Relaxed structures from a DFT study of the hcp Ru(0001) / D022 Al3Nb(112) junction

They can include metastable forms and reference structures, such as a clean host or a free molecule. Learned potentials proposed many of the starting structures, and made any amorphous part.

The stack (45 Al, 15 Nb and 65 Ru atoms), relaxed in r2SCAN under constraints:
125
Lattice="7.2907 0 0 2.765 11.3114 0 0 0 33" pbc="T T F"
Ru 3.14 0.581 6.5
Ru 0.548 1.451 6.5
Ru 5.248 2.322 6.5
Ru 2.656 3.192 6.5
Ru 7.355 4.062 6.5
Ru 4.764 4.932 6.5
Ru 2.173 5.802 6.5
Ru 6.872 6.672 6.5
Ru 4.28 7.542 6.5
Ru 8.98 8.412 6.5
Ru 6.388 9.282 6.5
Ru 3.797 10.153 6.5
Ru 8.496 11.023 6.5
Ru 4.692 0.869 8.63
Ru 2.101 1.739 8.63
Ru 6.8 2.609 8.63
Ru 4.209 3.479 8.63
Ru 1.617 4.349 8.63
Ru 6.317 5.219 8.63
Ru 3.725 6.089 8.63
Ru 8.425 6.96 8.63
Ru 5.833 7.83 8.63
Ru 3.242 8.7 8.63
Ru 7.941 9.57 8.63
Ru 5.35 10.44 8.63
Ru 10.049 11.31 8.63
Ru 3.15 0.582 10.772
Ru 0.556 1.453 10.768
Ru 5.254 2.331 10.763
Ru 2.654 3.193 10.761
Ru 7.36 4.071 10.773
Ru 4.764 4.936 10.768
Ru 2.183 5.798 10.765
Ru 6.864 6.674 10.759
Ru 4.295 7.549 10.763
Ru 8.986 8.418 10.757
Ru 6.379 9.279 10.764
Ru 3.806 10.165 10.764
Ru 8.497 11.032 10.76
Ru 4.722 0.887 12.871
Ru 2.115 1.721 12.887
Ru 6.825 2.62 12.891
Ru 4.194 3.486 12.906
Ru 1.639 4.351 12.902
Ru 6.299 5.223 12.908
Ru 3.734 6.114 12.88
Ru 8.419 6.945 12.856
Ru 5.834 7.817 12.924
Ru 3.282 8.714 12.874
Ru 7.922 9.591 12.855
Ru 5.363 10.442 12.92
Ru 10.035 11.31 12.893
Ru 9.004 8.426 14.807
Ru 3.216 0.564 15.014
Ru 0.573 1.414 14.969
Ru 5.319 2.412 14.968
Ru 2.618 3.152 14.982
Ru 7.372 4.07 15.011
Ru 4.695 4.925 15.007
Ru 2.181 5.84 14.994
Ru 6.944 6.643 15.022
Ru 6.425 9.248 15.009
Ru 3.809 10.206 15.025
Ru 4.289 7.616 15.098
Ru 8.445 11.019 15.053
Al 7.572 2.672 17.146
Al 3.616 6.345 17.142
Al 8.189 5.522 17.208
Al 6.222 7.462 17.248
Al 7.031 10.351 17.201
Al 9.719 11.188 17.208
Nb 2.197 0.814 17.326
Al 4.87 1.701 17.287
Al 3.008 3.681 17.35
Nb 5.625 4.492 17.334
Nb 8.909 8.295 17.262
Al 4.344 9.262 17.277
Al 7.976 7.245 19.547
Al 3.373 8.189 19.541
Nb 6.03 9.158 19.531
Al 8.693 10.093 19.537
Al 3.949 0.67 19.574
Nb 6.622 1.597 19.552
Al 1.973 2.55 19.574
Al 4.649 3.467 19.597
Al 7.316 4.429 19.565
Nb 2.675 5.382 19.55
Al 5.331 6.303 19.553
Al 4.05 11.017 19.581
Al 5.089 8.057 21.848
Al 7.756 9.003 21.845
Nb 3.117 9.938 21.848
Al 5.674 0.514 21.857
Al 1.05 1.461 21.858
Nb 3.706 2.403 21.867
Al 6.363 3.346 21.864
Al 1.732 4.29 21.856
Al 4.404 5.235 21.86
Nb 7.057 6.178 21.854
Al 2.419 7.121 21.854
Al 5.772 10.886 21.866
Al 0.104 0.381 24.158
Al 2.768 1.327 24.156
Al 5.433 2.273 24.154
Nb 0.799 3.212 24.156
Al 3.456 4.152 24.158
Al 6.12 5.097 24.156
Al 1.494 6.043 24.154
Nb 4.151 6.982 24.156
Al 6.807 7.922 24.158
Al 2.181 8.868 24.156
Al 4.846 9.813 24.154
Nb 7.503 10.753 24.156
Nb 1.82 0.241 26.449
Al 7.141 2.126 26.449
Al 2.515 3.072 26.447
Nb 5.172 4.011 26.449
Al 3.203 5.896 26.449
Al 5.867 6.842 26.447
Nb 8.524 7.782 26.449
Al 6.555 9.667 26.449
Al 9.219 10.613 26.447
Al 4.477 1.18 26.451
Al 7.829 4.951 26.451
Al 3.89 8.721 26.451

The stack (45 Al, 15 Nb and 65 Ru atoms), relaxed in r2SCAN under constraints:
125
Lattice="7.2907 0 0 2.765 11.3114 0 0 0 33" pbc="T T F"
Ru 3.14 0.581 6.5
Ru 0.548 1.451 6.5
Ru 5.248 2.322 6.5
Ru 2.656 3.192 6.5
Ru 7.355 4.062 6.5
Ru 4.764 4.932 6.5
Ru 2.173 5.802 6.5
Ru 6.872 6.672 6.5
Ru 4.28 7.542 6.5
Ru 8.98 8.412 6.5
Ru 6.388 9.282 6.5
Ru 3.797 10.153 6.5
Ru 8.496 11.023 6.5
Ru 4.692 0.869 8.63
Ru 2.101 1.739 8.63
Ru 6.8 2.609 8.63
Ru 4.209 3.479 8.63
Ru 1.617 4.349 8.63
Ru 6.317 5.219 8.63
Ru 3.725 6.089 8.63
Ru 8.425 6.96 8.63
Ru 5.833 7.83 8.63
Ru 3.242 8.7 8.63
Ru 7.941 9.57 8.63
Ru 5.35 10.44 8.63
Ru 10.049 11.31 8.63
Ru 3.134 0.579 10.763
Ru 0.554 1.465 10.763
Ru 5.246 2.33 10.76
Ru 2.662 3.198 10.776
Ru 7.364 4.065 10.77
Ru 4.772 4.94 10.767
Ru 2.172 5.807 10.764
Ru 6.885 6.678 10.77
Ru 4.28 7.55 10.767
Ru 8.981 8.407 10.768
Ru 6.388 9.286 10.765
Ru 3.802 10.159 10.762
Ru 8.504 11.028 10.759
Ru 0.028 0.017 12.866
Ru 4.683 0.879 12.862
Ru 2.114 1.745 12.908
Ru 6.781 2.614 12.898
Ru 4.229 3.499 12.877
Ru 1.624 4.343 12.904
Ru 6.342 5.232 12.884
Ru 3.729 6.103 12.9
Ru 8.446 6.949 12.936
Ru 5.838 7.83 12.9
Ru 3.226 8.724 12.874
Ru 7.946 9.566 12.878
Ru 5.334 10.428 12.901
Ru 4.262 7.589 14.945
Ru 8.543 11.054 14.863
Ru 3.182 0.531 14.97
Ru 0.584 1.523 14.994
Ru 5.166 2.314 15.017
Ru 2.691 3.162 15.033
Ru 7.355 4.018 14.987
Ru 4.834 5.011 14.98
Ru 2.226 5.758 15.01
Ru 8.939 8.437 15.01
Ru 6.431 9.281 15.008
Ru 6.882 6.689 15.055
Ru 3.781 10.21 15.086
Al 6.676 5.218 17.135
Al 3.453 1.64 17.194
Al 3.986 4.342 17.233
Al 7.368 8.143 17.225
Al 2.852 9.025 17.169
Al 5.426 10.062 17.204
Al 0.729 0.523 17.281
Al 6.154 2.461 17.268
Nb 1.388 3.402 17.333
Nb 4.741 7.05 17.33
Nb 8.048 10.893 17.286
Al 2.044 6.308 17.392
Nb 2.431 0.438 19.539
Al 4.504 8.9 19.543
Al 9.824 10.79 19.547
Al 5.086 1.376 19.555
Al 7.747 2.299 19.591
Al 3.116 3.264 19.573
Nb 5.777 4.19 19.561
Al 8.416 5.126 19.592
Al 3.793 6.056 19.597
Al 6.475 7.016 19.558
Nb 9.127 7.987 19.551
Al 7.14 9.848 19.564
Al 4.15 0.289 21.855
Nb 6.805 1.224 21.859
Al 2.171 2.172 21.87
Al 4.833 3.11 21.864
Al 7.499 4.056 21.873
Nb 2.866 5 21.877
Al 5.523 5.944 21.865
Al 8.185 6.887 21.86
Al 3.567 7.833 21.862
Nb 6.218 8.772 21.858
Al 8.871 9.718 21.863
Al 4.25 10.652 21.854
Al 5.87 0.156 24.165
Al 1.243 1.101 24.163
Nb 3.9 2.041 24.165
Al 6.557 2.98 24.167
Al 1.931 3.926 24.165
Al 4.595 4.872 24.163
Nb 7.252 5.811 24.165
Al 2.618 6.751 24.167
Al 5.283 7.697 24.165
Al 7.947 8.642 24.163
Nb 3.313 9.582 24.165
Al 5.97 10.521 24.167
Al 0.288 0.009 26.459
Al 2.952 0.955 26.457
Al 5.617 1.901 26.455
Nb 0.983 2.84 26.457
Al 3.64 3.78 26.459
Al 6.304 4.725 26.457
Al 1.678 5.671 26.455
Nb 4.335 6.611 26.457
Al 6.991 7.55 26.459
Al 2.365 8.496 26.457
Al 5.03 9.442 26.455
Nb 7.687 10.381 26.457

The stack (45 Al, 15 Nb and 65 Ru atoms), relaxed in r2SCAN under constraints:
125
Lattice="7.2907 0 0 2.765 11.3114 0 0 0 33" pbc="T T F"
Ru 3.14 0.581 6.5
Ru 0.548 1.451 6.5
Ru 5.248 2.322 6.5
Ru 2.656 3.192 6.5
Ru 7.355 4.062 6.5
Ru 4.764 4.932 6.5
Ru 2.173 5.802 6.5
Ru 6.872 6.672 6.5
Ru 4.28 7.542 6.5
Ru 8.98 8.412 6.5
Ru 6.388 9.282 6.5
Ru 3.797 10.153 6.5
Ru 8.496 11.023 6.5
Ru 4.692 0.869 8.63
Ru 2.101 1.739 8.63
Ru 6.8 2.609 8.63
Ru 4.209 3.479 8.63
Ru 1.617 4.349 8.63
Ru 6.317 5.219 8.63
Ru 3.725 6.089 8.63
Ru 8.425 6.96 8.63
Ru 5.833 7.83 8.63
Ru 3.242 8.7 8.63
Ru 7.941 9.57 8.63
Ru 5.35 10.44 8.63
Ru 10.049 11.31 8.63
Ru 3.129 0.581 10.772
Ru 0.561 1.469 10.767
Ru 5.248 2.33 10.76
Ru 2.664 3.19 10.775
Ru 7.365 4.066 10.77
Ru 4.771 4.942 10.762
Ru 2.17 5.8 10.762
Ru 6.878 6.681 10.774
Ru 4.278 7.544 10.768
Ru 8.99 8.407 10.763
Ru 6.381 9.286 10.76
Ru 3.813 10.158 10.757
Ru 8.495 11.026 10.758
Ru 0.027 0.015 12.858
Ru 4.672 0.89 12.864
Ru 2.112 1.74 12.94
Ru 6.79 2.612 12.891
Ru 4.24 3.496 12.876
Ru 1.629 4.332 12.897
Ru 6.339 5.229 12.894
Ru 3.717 6.092 12.902
Ru 8.45 6.962 12.904
Ru 5.813 7.835 12.908
Ru 3.25 8.724 12.875
Ru 7.937 9.549 12.862
Ru 5.353 10.431 12.928
Ru 8.514 11.026 14.803
Ru 0.538 1.483 15.041
Ru 5.217 2.306 15.013
Ru 2.751 3.184 15.013
Ru 7.375 4.029 15.009
Ru 4.847 5.023 14.996
Ru 2.149 5.755 14.967
Ru 6.89 6.685 14.973
Ru 4.226 7.545 15.009
Ru 9.01 8.448 15.042
Ru 6.451 9.238 15.022
Ru 3.789 10.222 15.017
Ru 3.137 0.539 15.089
Al 7.12 5.376 17.144
Al 3.801 1.693 17.184
Al 6.514 2.511 17.204
Al 7.756 8.155 17.215
Al 3.165 9.014 17.16
Al 1.18 0.596 17.275
Nb 1.772 3.544 17.335
Al 4.404 4.331 17.313
Al 2.55 6.32 17.333
Nb 5.211 7.229 17.325
Al 5.823 10.103 17.264
Nb 8.548 11.033 17.265
Al 8.775 9.252 19.538
Nb 4.14 10.192 19.531
Al 6.797 11.157 19.546
Al 6.717 0.791 19.552
Al 2.076 1.736 19.57
Nb 4.733 2.659 19.565
Al 7.379 3.607 19.567
Al 2.76 4.563 19.601
Al 5.428 5.483 19.569
Nb 8.078 6.435 19.553
Al 3.462 7.373 19.582
Al 6.123 8.333 19.578
Al 9.705 10.344 21.85
Al 4.986 0.913 21.86
Nb 7.638 1.857 21.861
Al 3.005 2.8 21.87
Al 5.675 3.748 21.864
Al 8.334 4.686 21.87
Nb 3.699 5.633 21.872
Al 6.354 6.574 21.861
Al 9.021 7.521 21.863
Al 4.4 8.462 21.872
Nb 7.054 9.407 21.852
Al 5.08 11.287 21.855
Al 0.599 0.113 24.166
Nb 3.255 1.052 24.164
Al 5.912 1.992 24.162
Al 1.286 2.938 24.164
Al 3.95 3.883 24.166
Nb 6.607 4.823 24.164
Al 1.973 5.762 24.162
Al 4.638 6.708 24.164
Al 7.302 7.654 24.166
Nb 2.668 8.593 24.164
Al 5.325 9.533 24.162
Al 7.99 10.478 24.164
Nb 6.173 0.253 26.457
Al 1.539 1.193 26.455
Al 4.203 2.138 26.457
Al 6.868 3.084 26.459
Nb 2.234 4.024 26.457
Al 4.891 4.963 26.455
Al 7.555 5.909 26.457
Al 2.929 6.855 26.459
Nb 5.586 7.794 26.457
Al 8.243 8.734 26.455
Al 3.616 9.679 26.457
Al 6.281 10.625 26.459

One of the parted halves (65 Ru atoms), relaxed in r2SCAN with the first 26 atoms held:
65
Lattice="7.2907 0 0 2.765 11.3114 0 0 0 33" pbc="T T F"
Ru 3.14 0.581 6.5
Ru 0.548 1.451 6.5
Ru 5.248 2.322 6.5
Ru 2.656 3.192 6.5
Ru 7.355 4.062 6.5
Ru 4.764 4.932 6.5
Ru 2.173 5.802 6.5
Ru 6.872 6.672 6.5
Ru 4.28 7.542 6.5
Ru 8.98 8.412 6.5
Ru 6.388 9.282 6.5
Ru 3.797 10.153 6.5
Ru 8.496 11.023 6.5
Ru 4.692 0.869 8.63
Ru 2.101 1.739 8.63
Ru 6.8 2.609 8.63
Ru 4.209 3.479 8.63
Ru 1.617 4.349 8.63
Ru 6.317 5.219 8.63
Ru 3.725 6.089 8.63
Ru 8.425 6.96 8.63
Ru 5.833 7.83 8.63
Ru 3.242 8.7 8.63
Ru 7.941 9.57 8.63
Ru 5.35 10.44 8.63
Ru 10.049 11.31 8.63
Ru 3.143 0.585 10.762
Ru 0.552 1.455 10.762
Ru 5.251 2.325 10.762
Ru 2.66 3.196 10.762
Ru 7.359 4.065 10.762
Ru 4.767 4.936 10.762
Ru 2.176 5.806 10.762
Ru 6.875 6.676 10.762
Ru 4.284 7.546 10.762
Ru 8.983 8.416 10.762
Ru 6.392 9.286 10.762
Ru 3.8 10.156 10.762
Ru 8.5 11.026 10.762
Ru 7.286 0 12.91
Ru 4.695 0.87 12.91
Ru 2.103 1.74 12.91
Ru 6.803 2.61 12.91
Ru 4.211 3.48 12.91
Ru 1.62 4.35 12.91
Ru 6.319 5.22 12.91
Ru 3.728 6.091 12.91
Ru 8.427 6.961 12.911
Ru 5.835 7.83 12.91
Ru 3.244 8.701 12.911
Ru 7.943 9.571 12.91
Ru 5.353 10.441 12.911
Ru 3.156 0.585 14.959
Ru 0.562 1.454 14.959
Ru 5.263 2.325 14.959
Ru 2.67 3.194 14.959
Ru 7.371 4.065 14.959
Ru 4.779 4.935 14.959
Ru 2.186 5.805 14.959
Ru 6.886 6.675 14.959
Ru 4.295 7.545 14.96
Ru 8.996 8.415 14.959
Ru 6.402 9.286 14.96
Ru 3.812 10.155 14.959
Ru 8.509 11.025 14.959

One of the parted halves (45 Al and 15 Nb atoms), relaxed in r2SCAN with the first 24 atoms held:
60
Lattice="7.2907 0 0 2.765 11.3114 0 0 0 33" pbc="T T F"
Al 0.104 0.381 24.158
Al 2.768 1.327 24.156
Al 5.433 2.273 24.154
Nb 0.799 3.212 24.156
Al 3.456 4.152 24.158
Al 6.12 5.097 24.156
Al 1.494 6.043 24.154
Nb 4.151 6.982 24.156
Al 6.807 7.922 24.158
Al 2.181 8.868 24.156
Al 4.846 9.813 24.154
Nb 7.503 10.753 24.156
Nb 1.82 0.241 26.449
Al 7.141 2.126 26.449
Al 2.515 3.072 26.447
Nb 5.172 4.011 26.449
Al 3.203 5.896 26.449
Al 5.867 6.842 26.447
Nb 8.524 7.782 26.449
Al 6.555 9.667 26.449
Al 9.219 10.613 26.447
Al 4.477 1.18 26.451
Al 7.829 4.951 26.451
Al 3.89 8.721 26.451
Al 7.593 2.714 17.089
Al 3.654 6.484 17.089
Al 7.006 10.254 17.089
Nb 2.224 0.777 17.34
Al 4.886 1.808 17.272
Al 2.974 3.614 17.262
Nb 5.575 4.548 17.34
Al 8.238 5.578 17.272
Al 6.326 7.384 17.263
Nb 8.927 8.318 17.34
Al 4.299 9.349 17.273
Al 9.678 11.155 17.263
Al 3.95 0.644 19.537
Nb 6.612 1.594 19.546
Al 1.973 2.525 19.539
Al 7.301 4.414 19.537
Nb 2.673 5.365 19.547
Al 5.325 6.295 19.54
Al 3.363 8.185 19.537
Nb 6.025 9.135 19.547
Al 8.677 10.066 19.539
Al 4.631 3.464 19.574
Al 7.983 7.234 19.574
Al 4.045 11.005 19.574
Al 5.668 0.51 21.844
Al 1.729 4.281 21.845
Al 5.081 8.052 21.845
Al 1.046 1.46 21.85
Nb 3.703 2.4 21.865
Al 6.359 3.343 21.854
Al 4.399 5.23 21.851
Nb 7.055 6.171 21.866
Al 2.42 7.114 21.854
Al 7.75 9 21.851
Nb 3.116 9.941 21.865
Al 5.772 10.884 21.854
